Relaxed point defects in AgCu3In4Te8 (P1)

Each is one defect in a periodic cell, named by the atoms that it adds and removes. Nearby atoms may have rearranged, and its site needn't be the most stable one. Unless it was free, the lattice is the bulk crystal's, which may come from another functional.

One interstitial Br atom (Ag3BrCu9In12Te24, charge -1), loosely relaxed in r2SCAN+rVV10:
49
Lattice="-9.3816 -7.0027 -0.0243 -9.383 7.0034 0.0248 3.1276 -1.3808 -11.2093" pbc="T T T"
Ag -6.267 -8.342 -11.164
Ag -9.328 -1.325 -11.201
Te -7.665 -3.469 -10.665
Te -4.658 3.514 -10.597
Te -10.002 2.777 -10.385
Br -3.719 -2.947 -9.973
In -9.379 -5.502 -9.759
In -12.533 1.444 -9.656
In -6.673 1.703 -9.701
Te -10.833 -0.724 -8.944
Te 1.676 -0.609 -8.897
Te -4.875 -0.206 -8.888
In -6.128 -2.699 -8.386
In -12.55 -2.832 -8.332
In -0.068 -2.669 -8.182
Te -10.942 -4.967 -7.456
Te -4.817 -5.078 -7.375
Te -7.906 2.16 -7.2
Cu -9.387 0.055 -6.952
Cu -3.251 0.168 -6.95
Cu -15.704 -0.029 -6.81
Te -8.088 -2.092 -6.368
Te -1.993 -1.999 -6.285
Te -14.298 -2.102 -6.249
Cu -9.397 -4.151 -5.571
Cu -3.153 -4.216 -5.639
Cu -6.231 2.857 -5.43
Te -10.985 0.807 -5.074
Te -7.916 -6.196 -5.023
Te -4.721 0.859 -4.972
In -6.297 -1.414 -4.35
In -12.529 -1.369 -4.191
In -0.106 -1.394 -4.243
Te -4.576 -3.54 -3.599
Te -10.747 -3.442 -3.498
Te -7.676 3.569 -3.451
In -9.259 1.315 -2.907
In -15.666 1.353 -2.768
In -3.167 1.524 -2.745
Te -14.178 -0.888 -1.963
Te -7.702 -0.81 -2.036
Te -1.647 -0.724 -2.013
Cu -3.163 -2.728 -1.678
Cu -9.314 -2.756 -1.477
Cu -6.31 4.09 -1.34
Te -10.993 2.205 -0.944
Te -7.913 -4.778 -0.715
Ag -5.001 -0.811 -0.721
Te -4.886 2.031 -0.576

One interstitial Br atom (Ag3BrCu9In12Te24, charge +1), loosely relaxed in r2SCAN+rVV10:
49
Lattice="-9.3816 -7.0027 -0.0243 -9.383 7.0034 0.0248 3.1276 -1.3808 -11.2093" pbc="T T T"
Ag -9.32 -1.371 -11.154
Te -4.325 3.692 -10.91
Te -7.714 -3.526 -10.69
Te -1.418 -3.534 -10.667
In -5.541 1.137 -10.6
In -9.379 -5.588 -9.772
In -3.153 -5.549 -9.789
Te -10.866 -0.669 -9.006
Te -4.456 -0.731 -8.903
Te 1.639 -0.696 -8.944
Br -6.57 2.864 -8.795
In -12.565 -2.803 -8.394
In -6.288 -2.821 -8.403
In -0.234 -2.713 -8.264
Te -4.734 -4.995 -7.519
Te -10.961 -4.93 -7.528
Cu -9.505 -0.182 -6.941
Cu -15.653 0.011 -6.948
Cu -3.171 0.197 -6.868
Te -8.355 2.056 -6.945
Te -14.354 -2.117 -6.306
Te -8.027 -2.142 -6.298
Te -1.955 -1.959 -6.208
Cu -9.405 -4.2 -5.63
Cu -3.213 -4.122 -5.646
Cu -6.436 2.9 -5.393
Te -11.005 0.905 -5.15
Te -7.865 -6.183 -5.121
Te -4.848 0.921 -5.086
In -12.485 -1.397 -4.343
In -6.234 -1.382 -4.247
In -0.048 -1.343 -4.226
Te -10.737 -3.465 -3.567
Te -4.508 -3.493 -3.52
Te -7.679 3.631 -3.328
In -6.301 -5.556 -2.886
In -9.377 1.414 -2.933
In -3.145 1.471 -2.914
Te -7.911 -0.801 -2.066
Te -13.996 -0.667 -2.122
Te -1.697 -0.751 -2.048
Cu -5.94 4.28 -1.57
Cu -9.398 -2.805 -1.484
Cu -3.113 -2.79 -1.483
Te -7.936 -4.77 -0.764
Te -11.028 2.198 -0.812
Te -4.757 2.198 -0.748
Ag -9.425 -6.961 -0.04
Ag -6.226 -0.028 -0.027

One interstitial Br atom (Ag3BrCu9In12Te24, atomic moments summing to 0.7 μB), relaxed in r2SCAN+rVV10:
49
Lattice="-9.3816 -7.0027 -0.0243 -9.383 7.0034 0.0248 3.1276 -1.3808 -11.2093" pbc="T T T"
Ag -3.143 -1.478 -11.148
In -5.132 1.078 -11.103
Te -4.323 4.135 -10.784
Te -7.734 -3.477 -10.668
Te -1.404 -3.549 -10.656
In -3.135 -5.565 -9.762
In -9.356 -5.551 -9.721
Br -6.353 2.851 -9.072
Te -10.752 -0.611 -9.004
Te -4.521 -0.668 -8.867
Te 1.641 -0.678 -8.893
In -6.252 -2.773 -8.398
In -0.15 -2.778 -8.265
In -12.463 -2.705 -8.309
Te -4.755 -5 -7.523
Te -10.972 -4.936 -7.488
Te -8.112 2.06 -7.122
Cu -9.402 -0.094 -6.936
Cu -15.638 0.005 -6.902
Cu -3.151 0.141 -6.855
Te -14.343 -2.13 -6.28
Te -8.027 -2.138 -6.293
Te -1.927 -2.018 -6.237
Cu -9.408 -4.184 -5.595
Cu -3.216 -4.167 -5.648
Cu -6.381 2.863 -5.436
Te -11.062 0.801 -5.207
Te -7.872 -6.183 -5.085
Te -4.806 0.871 -5.049
In -12.582 -1.366 -4.227
In -6.249 -1.417 -4.228
In -0.05 -1.379 -4.248
Te -4.523 -3.547 -3.524
Te -10.766 -3.429 -3.55
Te -7.726 3.541 -3.395
In -9.554 1.412 -2.972
In -3.12 1.47 -2.89
In -6.3 -5.618 -2.824
Te -1.704 -0.79 -2.056
Te -7.926 -0.714 -2.084
Te -14.248 -0.913 -2.023
Cu -9.432 -2.685 -1.497
Cu -12.514 4.165 -1.47
Cu -6.361 3.988 -1.273
Te -7.926 -4.62 -0.782
Te -11.045 2.192 -0.776
Te -4.713 2.126 -0.681
Ag -9.577 -6.699 -0.098
Ag -12.533 0.001 -0.079
